Relaxed structures: Pnma LaGaO3(001) on F-43m AlSb(110)

2 cells of LaGaO3(001) on 3 of AlSb(110), with [010] along [1-1-2]; the film is strained by −2.8% and −2.8% in the plane and +2.3% along its normal. The learned potential PET-MAD placed the film on the substrate, for up to three pairs of terminations. DFT then relaxed up to 6 Å on each side of the interface, with the rest of the substrate held and the rest of the film rigid, and the same atoms of each slab alone.

The interface (33 Al, 28 Ga, 28 La, 84 O and 33 Sb atoms), relaxed in r2SCAN+rVV10:
206
Lattice="4.3594 6.1652 0 -8.7189 6.1652 0 0 0 56" pbc="T T F"
Sb -2.184 1.735 6.696
Sb -6.543 7.9 6.696
Sb -2.184 7.9 6.696
Al -0.007 0.486 7.506
Al -4.366 6.652 7.506
Al -0.007 6.652 7.506
Al -2.177 3.056 9.024
Al -6.537 9.221 9.024
Al -2.177 9.221 9.024
Sb -4.357 4.606 9.162
Sb 0.002 4.606 9.162
Sb -4.357 10.772 9.162
Al -0.001 0.021 11.322
Sb -2.178 1.57 11.277
Al -4.36 6.186 11.322
Al -0.001 6.186 11.322
Sb -6.538 7.736 11.277
Sb -2.178 7.736 11.277
Al -2.18 3.083 13.479
Al 2.18 3.083 13.479
Sb -4.359 4.624 13.479
Sb 0 4.624 13.479
Al -2.18 9.248 13.479
Sb -4.359 10.789 13.479
Al 0 0 15.659
Sb -2.18 1.541 15.659
Al -4.359 6.165 15.659
Al 0 6.165 15.659
Sb -6.539 7.707 15.659
Sb -2.18 7.707 15.659
Al -2.18 3.083 17.838
Al 2.18 3.083 17.838
Sb -4.359 4.624 17.838
Sb 0 4.624 17.838
Al -2.18 9.248 17.838
Sb -4.359 10.789 17.838
Al 0 0 20.018
Sb -2.18 1.541 20.018
Al -4.359 6.165 20.018
Al 0 6.165 20.018
Sb -6.539 7.707 20.018
Sb -2.18 7.707 20.018
Al -2.18 3.083 22.198
Al 2.18 3.083 22.198
Sb -4.359 4.624 22.198
Sb 0 4.624 22.198
Al -2.18 9.248 22.198
Sb -4.359 10.789 22.198
Al -4.379 6.211 24.345
Sb 2.201 7.672 24.266
Al 0.03 6.15 24.396
Sb -6.582 7.707 24.433
Sb -2.158 7.694 24.378
Al -4.375 12.267 24.447
Al -2.121 3.182 26.274
Sb -4.362 4.606 26.454
Al -2.193 9.256 26.535
Al 2.121 3.077 26.634
Sb 0.012 4.676 26.627
Sb -4.389 10.704 26.665
Sb -2.065 1.578 28.233
Al -4.201 6.1 28.608
Al 0.092 6.493 28.606
Al 4.234 6.146 28.804
Sb -6.584 7.513 28.792
Sb -2.156 7.821 28.753
O -4.316 5.434 30.229
O 0.304 6.356 30.38
O -1.652 3.723 30.553
O 4.101 6.061 30.622
O -3.982 9.654 30.589
O 0.104 9.083 31.32
La -1.94 10.554 31.306
La -2.167 1.555 31.432
Ga -3.105 4.502 31.425
Ga -7.445 7.629 31.403
Ga -0.921 7.51 31.476
La -4.18 7.594 31.565
Ga -5.183 10.656 31.609
La 0.089 4.454 31.68
O -6.479 9.264 31.849
O -2.145 6.131 31.887
O -6.567 6.513 32.63
O -0.04 1.966 32.697
O 2.441 5.612 32.775
O -2.061 8.641 32.761
O -4.367 5.057 32.939
O -2.214 3.637 33.136
O 0.122 7.006 33.081
O -4.225 10.253 33.21
O -4.303 7.626 33.933
O 0.2 4.464 34.044
Ga -5.289 6.022 34.304
La -2.022 5.995 34.334
La -8.585 6.139 34.34
Ga 1.252 6.06 34.329
Ga -3.133 9.15 34.342
La 0.085 9.156 34.266
Ga -0.966 2.972 34.383
La -6.34 9.161 34.358
O -6.395 4.524 34.731
O 2.361 7.571 34.716
O 2.283 5.023 35.639
O -2.127 8.079 35.621
O 0.346 2.369 35.667
O -4.02 5.501 35.71
O -6.234 7.033 35.708
O -1.807 3.926 35.863
O 0.075 6.535 35.852
O -4.288 9.601 35.882
O 0.164 9.117 36.731
O -4.196 12.2 36.731
Ga -3.126 4.509 37.144
La 0.192 4.475 37.143
Ga -7.486 7.592 37.144
La -4.168 7.557 37.143
Ga -0.947 7.592 37.145
Ga -5.306 10.675 37.145
La 2.276 7.63 37.151
La -2.083 10.713 37.151
O -2.053 6.064 37.559
O -6.413 9.147 37.559
O -0.073 2.005 38.478
O -4.432 5.088 38.478
O 2.42 5.568 38.461
O -1.939 8.651 38.461
O -2.251 3.545 38.629
O -6.611 6.628 38.629
O 0.24 7.109 38.647
O -4.12 10.191 38.647
O 0.127 4.522 39.549
O -4.233 7.604 39.549
Ga -0.946 2.968 39.963
La -1.987 6.017 39.967
Ga -5.306 6.05 39.963
Ga 1.234 6.051 39.963
La -6.347 9.099 39.967
Ga -3.126 9.133 39.963
La 0.097 9.17 39.959
La -4.262 12.252 39.959
O 2.343 7.577 40.377
O -2.016 10.66 40.377
O 0.362 2.39 41.293
O 2.229 4.992 41.275
O -3.997 5.472 41.293
O -2.131 8.075 41.275
O -1.817 3.931 41.45
O -6.176 7.014 41.45
O 0.048 6.533 41.467
O -4.311 9.615 41.467
O 0.164 9.117 42.366
O -4.196 12.2 42.366
Ga -3.126 4.509 42.779
La 0.192 4.475 42.777
Ga -7.486 7.592 42.779
La -4.168 7.557 42.777
Ga -0.947 7.592 42.78
La 2.276 7.63 42.786
Ga -5.306 10.675 42.78
La -2.083 10.713 42.786
O -2.053 6.064 43.194
O -6.413 9.147 43.194
O -0.073 2.005 44.113
O -4.432 5.088 44.113
O 2.42 5.568 44.096
O -1.939 8.651 44.096
O -2.264 3.535 44.265
O -6.624 6.618 44.265
O 0.247 7.118 44.279
O -4.112 10.2 44.279
O 0.08 4.558 45.211
O -4.279 7.64 45.211
Ga -0.955 2.97 45.597
La -1.972 6.007 45.579
Ga -5.314 6.053 45.597
Ga 1.229 6.063 45.595
La -6.331 9.089 45.579
Ga -3.13 9.146 45.595
La 0.127 9.151 45.653
La -4.232 12.234 45.653
O 2.389 7.548 46.003
O -1.97 10.63 46.003
O 0.403 2.353 46.816
O 2.269 4.987 46.808
O -3.957 5.436 46.816
O -2.09 8.07 46.808
O -1.894 3.862 47.129
O 0.08 6.648 47.134
O -6.253 6.945 47.129
O -4.279 9.73 47.134
O 0.27 9.047 48.348
O -4.089 12.129 48.348
Ga -3.224 4.671 48.394
Ga -1.127 7.633 48.39
La 2.319 7.6 48.426
Ga -7.583 7.753 48.394
Ga -5.487 10.716 48.39
La -2.04 10.682 48.426
La 0.146 4.51 48.506
La -4.213 7.593 48.506
O -1.808 5.891 48.914
O -6.168 8.974 48.914
O -0.228 2.4 49.441
O -4.587 5.482 49.441
O 2.013 5.562 49.434
O -2.346 8.645 49.434

The strained slab of Pnma LaGaO3(001) alone (28 Ga, 28 La and 84 O atoms), relaxed in r2SCAN+rVV10:
140
Lattice="4.3594 6.1652 0 -8.7189 6.1652 0 0 0 32" pbc="T T F"
O -1.736 3.196 6.537
O 0.38 6.195 6.541
O -6.096 6.278 6.537
O -3.98 9.278 6.541
O -0.138 8.938 7.075
O -4.497 12.02 7.075
La 2.256 7.245 7.448
La -2.103 10.328 7.447
La 0.095 4.149 7.527
La -4.264 7.231 7.527
Ga -3.092 4.005 7.576
O -2.222 5.784 7.622
Ga -7.451 7.087 7.576
Ga -0.834 7.202 7.579
O -6.582 8.867 7.622
Ga -5.194 10.284 7.579
O -0.058 1.737 8.824
O -4.417 4.819 8.823
O 2.311 5.099 8.813
O -2.049 8.182 8.813
O -2.364 3.236 9.155
O -6.723 6.319 9.155
O 0.123 6.766 9.164
O -4.237 9.849 9.164
O 0.004 4.211 9.964
O -4.355 7.293 9.964
La -2.084 5.684 10.306
La -6.444 8.766 10.306
Ga -1.005 2.621 10.365
Ga -5.364 5.703 10.365
Ga 1.167 5.69 10.367
Ga -3.192 8.773 10.367
La 0.012 8.83 10.388
La -4.347 11.912 10.388
O 2.328 7.19 10.741
O -2.031 10.273 10.741
O 0.319 2.047 11.676
O 2.157 4.625 11.663
O -4.041 5.13 11.676
O -2.202 7.708 11.663
O -1.884 3.555 11.873
O 0.006 6.203 11.887
O -6.243 6.638 11.873
O -4.354 9.286 11.887
O 0.087 8.774 12.764
O -4.272 11.856 12.764
La 0.115 4.131 13.176
Ga -3.203 4.165 13.178
Ga -7.562 7.248 13.178
La -4.244 7.213 13.176
Ga -1.023 7.248 13.178
La 2.199 7.286 13.184
Ga -5.383 10.331 13.178
La -2.16 10.369 13.184
O -2.13 5.72 13.592
O -6.489 8.803 13.592
O -0.149 1.661 14.511
O -4.509 4.744 14.511
O 2.343 5.224 14.494
O -2.016 8.307 14.494
O -2.328 3.201 14.662
O -6.687 6.284 14.662
O 0.163 6.765 14.68
O -4.196 9.847 14.68
O 0.05 4.178 15.582
O -4.309 7.26 15.582
Ga -1.023 2.624 15.996
Ga -5.382 5.706 15.996
La -2.064 5.673 16
Ga 1.157 5.707 15.996
La -6.423 8.755 16
Ga -3.203 8.789 15.996
La 0.021 8.826 15.992
La -4.339 11.909 15.992
O 2.267 7.233 16.41
O -2.093 10.316 16.41
O 0.285 2.046 17.326
O 2.152 4.648 17.308
O -4.074 5.128 17.326
O -2.207 7.731 17.308
O -1.894 3.587 17.483
O -0.029 6.189 17.5
O -6.253 6.67 17.483
O -4.388 9.271 17.5
O 0.087 8.774 18.399
O -4.272 11.856 18.399
La 0.115 4.131 18.811
Ga -3.203 4.165 18.812
Ga -7.562 7.248 18.812
La -4.244 7.213 18.811
Ga -1.023 7.248 18.813
La 2.199 7.286 18.819
Ga -5.383 10.331 18.813
La -2.16 10.369 18.819
O -2.13 5.72 19.227
O -6.489 8.803 19.227
O -0.149 1.661 20.146
O -4.509 4.744 20.146
O 2.343 5.224 20.129
O -2.016 8.307 20.129
O -2.341 3.191 20.298
O -6.7 6.274 20.298
O 0.17 6.774 20.312
O -4.189 9.856 20.312
O 0.003 4.214 21.244
O -4.356 7.296 21.244
Ga -1.031 2.626 21.63
Ga -5.391 5.709 21.63
La -2.048 5.663 21.612
Ga 1.152 5.719 21.628
La -6.408 8.745 21.612
Ga -3.207 8.802 21.628
La 0.05 8.807 21.686
La -4.309 11.89 21.686
O 2.312 7.204 22.036
O -2.047 10.286 22.036
O 0.326 2.01 22.849
O 2.193 4.644 22.841
O -4.034 5.092 22.849
O -2.167 7.726 22.841
O -1.97 3.518 23.162
O 0.004 6.304 23.167
O -6.33 6.601 23.162
O -4.356 9.386 23.167
Ga -3.301 4.327 24.427
Ga -1.204 7.289 24.423
Ga -7.66 7.409 24.427
O 0.193 8.703 24.381
Ga -5.564 10.372 24.423
O -4.166 11.785 24.381
La 0.069 4.166 24.539
La -4.29 7.249 24.539
La 2.243 7.256 24.459
La -2.117 10.338 24.459
O -1.885 5.547 24.947
O -6.244 8.63 24.947
O -0.304 2.056 25.474
O -4.664 5.138 25.474
O 1.937 5.218 25.467
O -2.423 8.301 25.467

The interface (33 Al, 28 Ga, 28 La, 84 O and 33 Sb atoms), relaxed in r2SCAN+rVV10:
206
Lattice="4.3594 6.1652 0 -8.7189 6.1652 0 0 0 56" pbc="T T F"
Sb -2.184 1.735 6.683
Sb -6.543 7.9 6.683
Sb -2.184 7.9 6.683
Al -0.007 0.486 7.493
Al -4.366 6.652 7.493
Al -0.007 6.652 7.493
Al -2.177 3.056 9.011
Al -6.537 9.221 9.011
Al -2.177 9.221 9.011
Sb -4.357 4.606 9.15
Sb 0.002 4.606 9.15
Sb -4.357 10.772 9.15
Al -0.001 0.021 11.309
Sb -2.178 1.57 11.264
Al -4.36 6.186 11.309
Al -0.001 6.186 11.309
Sb -6.538 7.736 11.264
Sb -2.178 7.736 11.264
Al -2.18 3.083 13.466
Al 2.18 3.083 13.466
Sb -4.359 4.624 13.466
Sb 0 4.624 13.466
Al -2.18 9.248 13.466
Sb -4.359 10.789 13.466
Al 0 0 15.646
Sb -2.18 1.541 15.646
Al -4.359 6.165 15.646
Al 0 6.165 15.646
Sb -6.539 7.707 15.646
Sb -2.18 7.707 15.646
Al -2.18 3.083 17.826
Al 2.18 3.083 17.826
Sb -4.359 4.624 17.826
Sb 0 4.624 17.826
Al -2.18 9.248 17.826
Sb -4.359 10.789 17.826
Al 0 0 20.005
Sb -2.18 1.541 20.005
Al -4.359 6.165 20.005
Al 0 6.165 20.005
Sb -6.539 7.707 20.005
Sb -2.18 7.707 20.005
Al -2.18 3.083 22.185
Al 2.18 3.083 22.185
Sb -4.359 4.624 22.185
Sb 0 4.624 22.185
Al -2.18 9.248 22.185
Sb -4.359 10.789 22.185
Al -0.019 6.211 24.332
Sb -6.519 7.673 24.253
Sb -2.158 1.529 24.366
Al -4.375 6.102 24.434
Al -8.689 6.15 24.384
Sb -2.223 7.707 24.42
Al 2.239 3.181 26.262
Sb -0.003 4.605 26.442
Al -2.193 3.091 26.523
Al -2.239 9.241 26.622
Sb -4.347 10.841 26.614
Sb -4.39 4.538 26.652
Sb -6.425 7.742 28.22
Al 0.092 0.328 28.593
Al 0.158 6.1 28.595
Sb -2.156 1.656 28.741
Al -4.485 6.146 28.791
Sb -2.225 7.512 28.78
O 0.043 5.433 30.217
O -8.415 6.356 30.368
O -6.011 9.888 30.541
O -3.983 3.489 30.576
O -4.618 6.062 30.609
O 0.104 2.917 31.308
La -1.94 4.389 31.294
Ga 1.254 4.502 31.413
Ga -3.087 7.628 31.391
La -6.527 7.72 31.419
Ga -0.921 1.344 31.464
Ga -5.183 4.491 31.597
La 0.178 7.594 31.553
La -4.271 10.619 31.668
O -2.12 9.264 31.836
O 2.214 6.132 31.875
O -2.207 6.512 32.618
O -2.06 2.475 32.748
O -4.4 8.132 32.685
O -6.278 5.612 32.762
O -0.009 5.057 32.927
O 0.121 0.841 33.068
O 2.145 3.636 33.125
O -4.227 4.088 33.198
O 0.055 7.626 33.921
O -4.16 10.628 34.032
Ga -3.133 2.984 34.329
La 0.084 2.99 34.254
Ga -0.93 6.021 34.292
La 2.337 5.994 34.322
Ga -7.468 6.06 34.317
La -4.226 6.138 34.328
La -1.981 9.16 34.346
Ga -5.327 9.136 34.371
O -2.036 4.523 34.719
O -6.358 7.571 34.703
O -2.128 1.914 35.608
O -6.437 5.022 35.626
O 0.339 5.501 35.697
O -1.875 7.032 35.695
O -4.014 8.534 35.654
O 0.076 0.369 35.839
O -4.288 3.435 35.869
O 2.552 3.925 35.851
O 0.163 2.952 36.718
O -4.196 6.034 36.718
Ga -0.947 1.426 37.133
Ga -5.307 4.509 37.133
La -2.084 4.547 37.139
Ga 1.233 4.509 37.132
La -6.443 7.629 37.139
Ga -3.127 7.591 37.132
La 0.191 7.557 37.13
La -4.168 10.639 37.13
O 2.306 6.063 37.547
O -2.054 9.146 37.547
O -1.94 2.485 38.449
O -6.299 5.568 38.449
O -0.073 5.087 38.466
O -4.433 8.169 38.466
O 0.239 0.943 38.635
O 2.108 3.545 38.617
O -4.12 4.025 38.635
O -2.252 6.627 38.617
O 0.126 7.604 39.536
O -4.233 10.686 39.536
La 0.097 3.004 39.947
La -4.263 6.087 39.947
Ga -3.127 2.967 39.951
Ga -7.486 6.05 39.951
Ga -0.947 6.05 39.951
La 2.372 6.016 39.955
Ga -5.306 9.132 39.951
La -1.988 9.099 39.955
O -2.017 4.494 40.365
O -6.376 7.577 40.365
O -2.131 1.909 41.263
O -6.491 4.992 41.263
O 0.361 5.472 41.281
O -3.998 8.554 41.281
O 2.542 3.931 41.437
O -1.817 7.013 41.437
O 0.047 0.367 41.454
O -4.312 3.45 41.454
O 0.163 2.952 42.353
O -4.196 6.034 42.353
Ga -0.947 1.426 42.768
Ga -5.307 4.509 42.768
La -2.084 4.547 42.774
Ga 1.233 4.509 42.767
La -6.443 7.629 42.774
Ga -3.127 7.591 42.767
La 0.191 7.557 42.765
La -4.168 10.639 42.765
O 2.306 6.063 43.182
O -2.054 9.146 43.182
O -1.94 2.485 44.084
O -0.073 5.087 44.1
O -6.299 5.568 44.084
O -4.433 8.169 44.1
O 2.139 3.519 44.153
O -2.22 6.602 44.153
O 0.194 0.923 44.309
O -4.166 4.006 44.309
O 0.156 7.588 45.214
O -4.203 10.671 45.214
Ga -3.132 2.978 45.589
La 0.132 3.012 45.614
Ga -7.491 6.06 45.589
La -4.228 6.094 45.614
Ga -0.952 6.057 45.577
La 2.338 6.054 45.562
Ga -5.311 9.139 45.577
La -2.021 9.137 45.562
O -2.044 4.516 45.937
O -6.404 7.599 45.937
O -1.997 1.952 46.74
O -6.356 5.034 46.74
O 2.339 4.004 46.766
O -2.02 7.087 46.766
O 0.194 5.479 47.141
O -4.166 8.562 47.141
O 0.116 0.42 47.263
O -4.243 3.503 47.263
O 0.15 2.979 48.264
O -4.21 6.061 48.264
Ga -1.143 1.492 48.369
Ga 1.452 4.411 48.373
La -2.033 4.491 48.371
Ga -5.502 4.574 48.369
Ga -2.907 7.494 48.373
La -6.392 7.574 48.371
La 0.159 7.554 48.554
La -4.201 10.637 48.554
O 2.276 6.048 48.831
O -2.083 9.131 48.831
O -2.337 2.501 49.45
O -6.697 5.583 49.45
O -1.695 6.476 49.453
O -6.054 9.559 49.453

The strained slab of Pnma LaGaO3(001) alone (28 Ga, 28 La and 84 O atoms), relaxed in r2SCAN+rVV10:
140
Lattice="4.3594 6.1652 0 -8.7189 6.1652 0 0 0 33.6" pbc="T T F"
O -3.995 3.097 7.316
O -0.248 5.254 7.306
O -8.354 6.18 7.317
O -4.607 8.337 7.306
O 0.093 2.624 7.965
O -4.267 5.707 7.963
La -2.117 4.183 8.193
La -6.476 7.265 8.193
Ga -0.828 1.013 8.396
Ga -5.187 4.095 8.396
Ga 0.958 4.253 8.382
Ga -3.402 7.336 8.382
La 0.069 7.256 8.369
La -4.29 10.339 8.369
O 2.246 5.704 8.491
O -2.113 8.787 8.492
O -2.107 2.081 9.478
O 2.233 3.188 9.534
O -6.466 5.165 9.479
O -2.126 6.271 9.533
O 0.011 0.567 10.043
O -4.348 3.65 10.042
O 0.099 4.686 10.008
O -4.261 7.768 10.009
O 0.066 7.256 10.815
O -4.293 10.338 10.815
La 2.252 5.68 11.125
La -2.107 8.763 11.125
Ga -3.2 2.617 11.171
La 0.062 2.634 11.197
Ga -7.559 5.7 11.171
La -4.298 5.716 11.197
Ga -1.016 5.71 11.165
Ga -5.375 8.793 11.165
O -2.113 4.165 11.514
O -6.473 7.248 11.514
O -2.133 1.572 12.418
O -6.492 4.655 12.418
O 2.347 3.63 12.514
O -2.012 6.712 12.514
O 0.187 5.198 12.644
O -4.173 8.281 12.644
O -4.324 3.097 12.743
O -8.683 6.179 12.743
O 0.085 2.611 13.571
O -4.275 5.694 13.571
Ga -1.026 1.085 13.985
Ga -5.385 4.168 13.985
La -2.162 4.206 13.991
Ga 1.154 4.168 13.984
La 0.113 7.216 13.982
La -6.522 7.289 13.991
Ga -3.205 7.251 13.984
La -4.246 10.299 13.982
O 2.227 5.723 14.399
O -2.132 8.805 14.399
O -2.018 2.144 15.301
O -0.152 4.746 15.318
O -6.378 5.227 15.301
O -4.511 7.829 15.318
O 0.161 0.602 15.487
O 2.029 3.204 15.469
O -4.199 3.685 15.487
O -2.33 6.287 15.469
O 0.048 7.263 16.389
O -4.312 10.346 16.389
Ga -3.205 2.627 16.803
La 0.018 2.663 16.799
Ga -7.564 5.709 16.803
La -4.341 5.746 16.799
Ga -1.025 5.709 16.803
La 2.293 5.675 16.807
Ga -5.385 8.791 16.803
La -2.066 8.758 16.807
O -2.095 4.153 17.217
O -6.455 7.236 17.217
O -2.21 1.568 18.115
O -6.569 4.651 18.115
O 0.283 5.131 18.133
O -4.076 8.214 18.133
O -0.031 0.026 18.307
O -4.39 3.109 18.307
O 2.464 3.59 18.29
O -1.896 6.673 18.29
O 0.085 2.611 19.206
O -4.275 5.694 19.206
Ga -1.026 1.085 19.62
Ga -5.385 4.168 19.62
La -2.162 4.206 19.626
Ga 1.154 4.168 19.619
La 0.113 7.216 19.617
La -6.522 7.289 19.626
Ga -3.205 7.251 19.619
La -4.246 10.299 19.617
O 2.227 5.723 20.034
O -2.132 8.805 20.034
O -2.018 2.144 20.936
O -6.378 5.227 20.936
O 2.061 3.179 21.005
O -0.152 4.746 20.953
O -2.299 6.261 21.005
O -4.511 7.829 20.953
O 0.115 0.583 21.161
O -4.244 3.665 21.161
O 0.078 7.248 22.067
O -4.282 10.33 22.067
Ga -3.21 2.637 22.441
Ga -7.57 5.72 22.441
Ga -1.03 5.716 22.429
La 2.26 5.714 22.415
Ga -5.39 8.799 22.429
La -2.1 8.796 22.415
La 0.053 2.671 22.466
La -4.306 5.754 22.466
O -2.123 4.176 22.789
O -6.482 7.258 22.789
O -2.075 1.611 23.592
O 2.261 3.664 23.618
O -6.435 4.694 23.592
O -2.099 6.746 23.618
O 0.115 5.139 23.994
O -4.244 8.222 23.994
O 0.038 0.08 24.115
O -4.322 3.162 24.115
O 0.071 2.638 25.117
O -4.288 5.721 25.117
Ga -1.221 1.151 25.221
Ga 1.374 4.071 25.226
Ga -5.58 4.234 25.221
La -2.111 4.15 25.223
La -6.471 7.233 25.223
Ga -2.985 7.153 25.226
La 0.08 7.214 25.407
La -4.279 10.296 25.407
O 2.198 5.708 25.683
O -2.162 8.79 25.683
O -2.416 2.16 26.302
O -6.775 5.242 26.302
O -1.773 6.135 26.305
O -6.133 9.218 26.305
